Relaxed structures from a DFT study of one Sr atom on free-standing monolayer 1H-TaS2 with two S vacancies, one in each face and as close as they can be

They can include metastable forms and reference structures, such as a clean host or a free molecule. Learned potentials proposed many of the starting structures, and made any amorphous part.

A slab (S30SrTa16, net moment 1 μB), relaxed in rev-vdW-DF2:
47
Lattice="13.3021 0 0 -6.6511 11.52 0 0 0 17" pbc="T T F"
S 3.28 0.042 6.311
S 6.652 0.029 6.35
S 10.025 0.024 6.283
S 1.665 2.841 6.328
S -1.641 2.854 6.285
S 0.019 5.769 6.321
S 3.336 5.76 6.328
S 1.676 8.635 6.318
S 5.014 8.657 6.304
S 8.294 8.664 6.287
S 4.987 2.882 6.365
S 8.323 2.895 6.399
S 6.665 5.773 6.355
S 9.967 5.768 6.357
S -1.649 8.646 6.351
Ta 6.668 9.72 7.731
Ta 1.562 0.909 7.812
Ta 11.718 0.943 7.757
Ta 8.356 0.929 7.906
Ta 4.992 0.961 7.91
Ta 0 3.831 7.872
Ta 10.038 3.84 7.916
Ta 3.34 3.879 7.913
Ta 6.631 3.869 7.938
Ta -1.637 6.689 7.9
Ta 1.676 6.721 7.897
Ta 4.982 6.699 7.898
Ta 8.316 6.738 7.908
Ta -3.35 9.639 7.856
Ta 0.052 9.615 7.894
Ta 3.339 9.637 7.854
S 3.197 0.024 9.43
S -1.573 2.748 9.444
S 1.618 2.777 9.425
S -1.677 8.666 9.427
S 5.064 8.741 9.408
S -5.077 8.791 9.417
S 6.656 0.016 9.469
S 10.112 0.016 9.451
S 4.965 2.868 9.483
S 8.343 2.88 9.455
S 0.022 5.745 9.468
S -3.327 5.778 9.473
S 3.332 5.774 9.489
S 6.661 5.807 9.485
S 1.704 8.653 9.457
Sr 6.118 11.164 10.717

A slab (S30SrTa16, net moment 1 μB), relaxed in rev-vdW-DF2:
47
Lattice="13.3021 0 0 -6.6511 11.52 0 0 0 17" pbc="T T F"
S 3.293 0.006 6.288
S 1.659 2.847 6.305
S 11.643 2.828 6.284
S 0.01 5.75 6.319
S 3.331 5.751 6.332
S 1.666 8.618 6.324
S 5.024 8.657 6.328
S 8.256 8.659 6.314
S 3.358 11.513 6.284
S 6.641 0.004 6.36
S 4.983 2.863 6.36
S 8.305 2.864 6.398
S 9.953 5.746 6.352
S 6.647 5.761 6.365
S -1.662 8.626 6.352
Ta 1.568 0.885 7.735
Ta 11.691 0.902 7.756
Ta 6.645 9.713 7.813
Ta 4.971 0.948 7.909
Ta 8.349 0.909 7.916
Ta -0.022 3.81 7.856
Ta 6.62 3.846 7.939
Ta 10.022 3.819 7.906
Ta 3.335 3.854 7.901
Ta -1.646 6.669 7.896
Ta 1.665 6.706 7.899
Ta 4.963 6.69 7.915
Ta 8.312 6.714 7.912
Ta -3.37 9.604 7.859
Ta 0.038 9.59 7.902
Ta 3.336 9.606 7.873
S 3.152 0.001 9.42
S 1.612 2.762 9.414
S 11.692 2.756 9.45
S -1.693 8.639 9.43
S 5.056 8.731 9.427
S 8.23 8.739 9.431
S 3.485 11.508 9.445
S 4.953 2.849 9.485
S 8.328 2.855 9.457
S 0.008 5.716 9.461
S 3.317 5.748 9.49
S 9.965 5.748 9.469
S 6.648 5.786 9.487
S 1.688 8.629 9.469
S -0.015 11.513 9.473
Sr 0.029 0.637 10.716

A slab (S30SrTa16), relaxed in rev-vdW-DF2:
47
Lattice="13.3021 0 0 -6.6511 11.52 0 0 0 17" pbc="T T F"
S 4.55 9.225 6.103
Sr -6.502 11.273 6.409
S 1.546 8.581 7.205
S 10.17 0.301 7.254
S 8.08 8.65 7.332
S 6.6 0.074 7.392
S -1.542 2.991 7.418
S 0.007 5.799 7.435
S -1.749 8.696 7.41
S 1.675 2.923 7.502
S 4.968 2.896 7.507
S 8.327 2.915 7.46
S 9.955 5.787 7.458
Ta 5.86 7.907 7.461
S -3.596 11.501 7.533
S 3.538 5.916 7.61
S 6.705 5.681 7.657
Ta 3.259 9.714 8.421
Ta 8.354 0.954 8.936
Ta 0.015 9.653 8.889
Ta 4.971 0.989 9.033
Ta 10.002 3.836 9.025
Ta 1.672 6.738 8.962
Ta -1.678 6.78 8.995
Ta 11.668 1.253 9.05
Ta 6.68 3.724 9.127
Ta 3.361 3.843 9.11
Ta 0.05 3.957 9.074
Ta -3.383 9.522 9.082
Ta 1.676 1.199 9.195
Ta 8.473 6.709 9.156
Ta 5.105 6.286 9.605
S 5.185 8.708 9.584
S 1.859 8.76 10.303
S 3.519 11.388 10.332
S -1.596 8.713 10.536
S 0.046 11.51 10.499
S 8.416 2.768 10.599
S -3.225 5.741 10.639
S 0.019 5.893 10.578
S 8.278 8.672 10.569
S -3.414 11.496 10.617
S 4.989 2.808 10.673
S -1.617 2.957 10.67
S 1.683 2.981 10.738
S 3.151 5.776 10.784
S 6.907 5.595 10.897

A slab (S30SrTa16), relaxed in rev-vdW-DF2:
47
Lattice="13.3021 0 0 -6.6511 11.52 0 0 0 17" pbc="T T F"
S -4.89 8.641 6.434
S 4.876 8.584 6.442
S -3.17 11.511 6.41
S 9.897 0.026 6.464
S -1.519 3.043 6.528
S 6.669 0.08 6.644
S 8.29 2.943 6.628
S 6.629 5.745 6.644
S -3.302 5.79 6.638
S 0.092 5.786 6.645
S -1.589 8.667 6.574
S 1.655 8.664 6.605
S 4.816 2.942 6.677
S 3.303 5.743 6.751
S 0.222 0.162 7.737
Ta 2.23 1.531 7.698
Ta 11.351 1.142 7.945
Ta 6.606 9.287 7.863
Ta 8.283 6.776 8.147
Ta -3.256 9.629 8.057
Ta 3.306 9.642 8.115
Ta 8.328 1.046 8.194
Ta 5.067 1.052 8.226
Ta 6.65 3.868 8.241
Ta 9.982 3.85 8.171
Ta 0.058 3.956 8.21
Ta -1.625 6.781 8.17
Ta 5.029 6.767 8.22
Ta 0.034 9.653 8.185
Ta 1.69 6.82 8.256
Ta 3.398 3.939 8.424
S 3.209 0.114 9.549
S -5.006 8.815 9.646
S 10.099 0.044 9.701
S -1.558 2.837 9.726
S -3.313 5.806 9.707
S -1.693 8.731 9.715
S 5.062 8.826 9.686
S 6.689 0.043 9.776
S 1.629 2.828 9.778
S 8.355 2.936 9.768
S 0.008 5.796 9.793
S 6.69 5.819 9.767
S 1.713 8.762 9.769
S 5.061 2.914 9.888
S 3.351 5.912 9.878
Sr 0.502 0.216 10.59

A slab (S30SrTa16), relaxed in rev-vdW-DF2:
47
Lattice="13.3021 0 0 -6.6511 11.52 0 0 0 17" pbc="T T F"
S 9.597 0.112 6.506
S 11.348 3.147 6.503
S 0.428 1.599 6.786
S 0.112 5.741 6.808
S -4.78 8.523 6.775
S 1.734 8.548 6.809
S -1.566 8.581 6.812
S 5.481 10.352 6.79
S -3.122 11.394 6.777
S 6.606 0.011 6.876
S 8.064 3.022 6.883
S 9.938 5.791 6.878
S 4.577 2.824 7.166
S 6.493 6.129 7.153
S 3.411 5.696 7.327
Ta 11.477 1.051 7.705
Ta 2.408 1.652 7.982
Ta 6.422 8.605 7.977
Ta -0.034 3.742 8.136
Ta 3.396 9.67 8.14
Ta 8.293 1.033 8.341
Ta 9.903 3.817 8.34
Ta -3.237 9.545 8.339
Ta -1.599 6.697 8.395
Ta 0.05 9.549 8.396
Ta 5.151 0.859 8.585
Ta 8.472 6.624 8.586
Ta 1.625 6.742 8.568
Ta 6.559 3.882 8.651
Ta 3.493 3.956 9.095
Ta 4.967 6.515 9.073
S 10.223 0.043 9.644
S 11.722 2.641 9.644
S 3.124 0.034 9.817
S 8.179 8.791 9.816
S -0.026 5.549 9.907
S 1.829 8.765 9.911
S 1.492 2.721 9.962
S 8.386 2.836 10.003
S -3.162 5.651 10.034
S -1.615 8.608 9.97
S 5.039 8.86 9.962
S 0.175 11.426 10.035
S 5.148 2.738 10.327
S 6.844 5.687 10.316
S 3.04 5.926 10.497
Sr -6.493 11.417 10.457

A slab (S30SrTa16), relaxed in rev-vdW-DF2:
47
Lattice="13.3021 0 0 -6.6511 11.52 0 0 0 17" pbc="T T F"
S 1.041 2.986 6.159
S 4.579 9.126 6.152
S 9.584 0.103 6.761
S 11.351 3.163 6.76
S -0.003 5.92 7.108
S 1.523 8.56 7.111
S 8.045 3.035 7.26
S 9.825 5.914 7.347
S 6.443 0.054 7.351
S -1.732 8.681 7.386
Ta 2.547 2.161 7.634
S 4.861 2.838 7.597
S 6.617 5.895 7.572
Ta 6.054 8.242 7.621
S 3.44 5.669 7.66
S -5.003 8.806 7.663
S -3.474 11.456 7.664
Ta 11.108 1.263 8.163
Ta -0.071 3.819 8.28
Ta 3.315 9.665 8.283
Ta 8.273 1.048 8.711
Ta 9.879 3.834 8.707
Ta -1.648 6.68 8.832
Ta 1.649 6.725 8.842
Ta 0.046 9.608 8.834
Ta 6.637 3.855 9.107
Ta 5.055 0.82 9.216
Ta 8.458 6.735 9.206
Ta -3.103 9.474 9.261
Ta 3.621 3.885 9.504
Ta 5.079 6.441 9.462
S 1.554 2.599 9.783
S 5.192 8.872 9.783
S -1.505 2.683 9.975
S 3.578 11.477 9.977
S 0.043 5.476 10.177
S 1.933 8.74 10.177
Sr -6.023 11.154 10.18
S 8.437 2.812 10.426
S -3.132 5.573 10.47
S -1.345 8.456 10.548
S 0.268 11.444 10.476
S 5.187 2.749 10.848
S 6.854 5.671 10.825
S 3.072 5.909 10.763
S -4.754 8.574 10.83
S -3.151 11.354 10.833

A slab (S30SrTa16), relaxed in rev-vdW-DF2:
47
Lattice="13.3021 0 0 -6.6511 11.52 0 0 0 17" pbc="T T F"
Sr 12.849 0.306 6.411
S 8.249 2.926 7.11
S -0.154 11.474 7.126
S 10.028 0.005 7.216
S 4.918 2.891 7.237
S 6.578 5.766 7.238
S 9.918 5.778 7.23
S -1.795 8.628 7.24
S 1.63 8.635 7.218
S -0.061 5.692 7.291
S 3.28 5.751 7.305
S 8.209 8.732 7.308
S 4.966 8.761 7.288
S -3.526 11.494 7.317
S 1.517 2.78 7.362
S 11.598 2.72 7.452
Ta 8.183 0.97 8.578
Ta -0.095 9.579 8.749
Ta 4.92 0.98 8.785
Ta 6.634 3.822 8.764
Ta 9.853 3.864 8.773
Ta -1.728 6.721 8.821
Ta 1.589 6.73 8.837
Ta 4.98 6.733 8.839
Ta 8.222 6.697 8.811
Ta 3.19 9.62 8.806
Ta 3.29 3.786 8.86
Ta -0.068 3.888 8.946
Ta -3.351 9.568 8.892
Ta 1.96 1.082 9.144
Ta 6.637 9.262 9.072
S 13.053 0.118 9.26
Ta 10.86 1.159 9.298
S 8.347 2.7 10.324
S 0.024 11.514 10.253
S 5.016 2.873 10.362
S 6.608 5.703 10.378
S 9.895 5.737 10.356
S -0.06 5.812 10.431
S 3.287 5.767 10.366
S -1.68 8.625 10.397
S 1.592 8.709 10.364
S 8.333 8.559 10.546
S 4.768 8.69 10.483
S -1.741 3.015 10.588
S 1.605 2.969 10.57
S -3.221 11.452 10.568

A slab (S30SrTa16), relaxed in rev-vdW-DF2:
47
Lattice="13.3021 0 0 -6.6511 11.52 0 0 0 17" pbc="T T F"
S 1.662 3.007 6.442
S -4.897 8.514 6.41
S -3.271 11.44 6.433
S 11.582 2.941 6.464
S 3.261 11.321 6.529
S 4.996 2.911 6.643
S 8.253 2.874 6.626
S 9.923 5.709 6.643
S -0.02 5.759 6.604
S -1.643 8.568 6.573
S 1.693 8.552 6.644
S -0.009 11.489 6.637
S 6.518 5.885 6.676
S 3.334 5.792 6.751
Ta 6.445 8.823 7.7
S 6.627 11.248 7.734
Ta 11.346 1.124 7.944
Ta 1.915 1.157 7.864
Ta 4.93 0.963 8.146
Ta -0.039 3.84 8.113
Ta -3.31 9.529 8.056
Ta 8.314 0.956 8.17
Ta 3.31 3.785 8.22
Ta 6.632 3.832 8.24
Ta 9.914 3.789 8.193
Ta 8.282 6.61 8.226
Ta -1.686 6.67 8.184
Ta -0.029 9.541 8.168
Ta 3.261 9.497 8.207
Ta 1.595 6.651 8.255
Ta 4.944 6.609 8.425
S 8.163 8.688 9.55
S -3.479 11.451 9.645
S 1.545 2.728 9.686
S 11.668 2.758 9.699
S -1.75 8.625 9.714
S -0.027 11.491 9.706
S 3.421 11.455 9.724
S 4.963 2.82 9.767
S 8.291 2.821 9.768
S -0.075 5.659 9.768
S 9.965 5.71 9.775
S 1.642 8.62 9.791
S 5.02 8.697 9.778
S 3.211 5.665 9.877
S 6.665 5.684 9.888
Sr 6.713 10.976 10.59

A slab (S30SrTa16), relaxed in rev-vdW-DF2:
47
Lattice="13.3021 0 0 -6.6511 11.52 0 0 0 17" pbc="T T F"
Sr -6.088 11.436 6.205
S 4.84 2.887 7.33
S 8.226 2.942 7.263
S 3.219 5.751 7.348
S 9.887 5.757 7.337
S 1.56 8.644 7.339
S -0.176 11.511 7.28
S 1.521 2.766 7.43
S 11.643 2.757 7.386
S -0.092 5.727 7.41
S 6.539 5.803 7.365
S -1.789 8.673 7.379
S 4.992 8.782 7.422
S 8.151 8.79 7.414
S 3.138 0.034 7.471
S 9.976 0.023 8.1
Ta 7.959 1.093 8.808
Ta 4.913 1.025 8.948
Ta 6.523 3.808 8.868
Ta 9.901 3.834 8.883
Ta 3.225 3.851 8.93
Ta -1.774 6.737 8.926
Ta 1.609 6.728 8.943
Ta 4.839 6.758 8.917
Ta 8.245 6.755 8.902
Ta -0.11 9.61 8.921
Ta -0.073 3.81 9.003
Ta 3.197 9.332 8.988
Ta -3.426 9.601 9.011
Ta 1.522 0.98 9.186
Ta 11.851 1.08 9.153
Ta 6.585 9.646 9.162
S 8.242 2.891 10.434
S 6.554 5.766 10.415
S 6.597 0.007 10.489
S 4.895 2.914 10.494
S 9.864 5.737 10.459
S -0.1 5.785 10.488
S 3.243 5.753 10.497
S -1.729 8.639 10.515
S 3.295 0.009 10.57
S 1.604 2.948 10.595
S 11.494 2.92 10.591
S 4.885 8.635 10.608
S 8.235 8.603 10.575
S 1.516 8.65 10.554
S 6.555 11.498 10.795
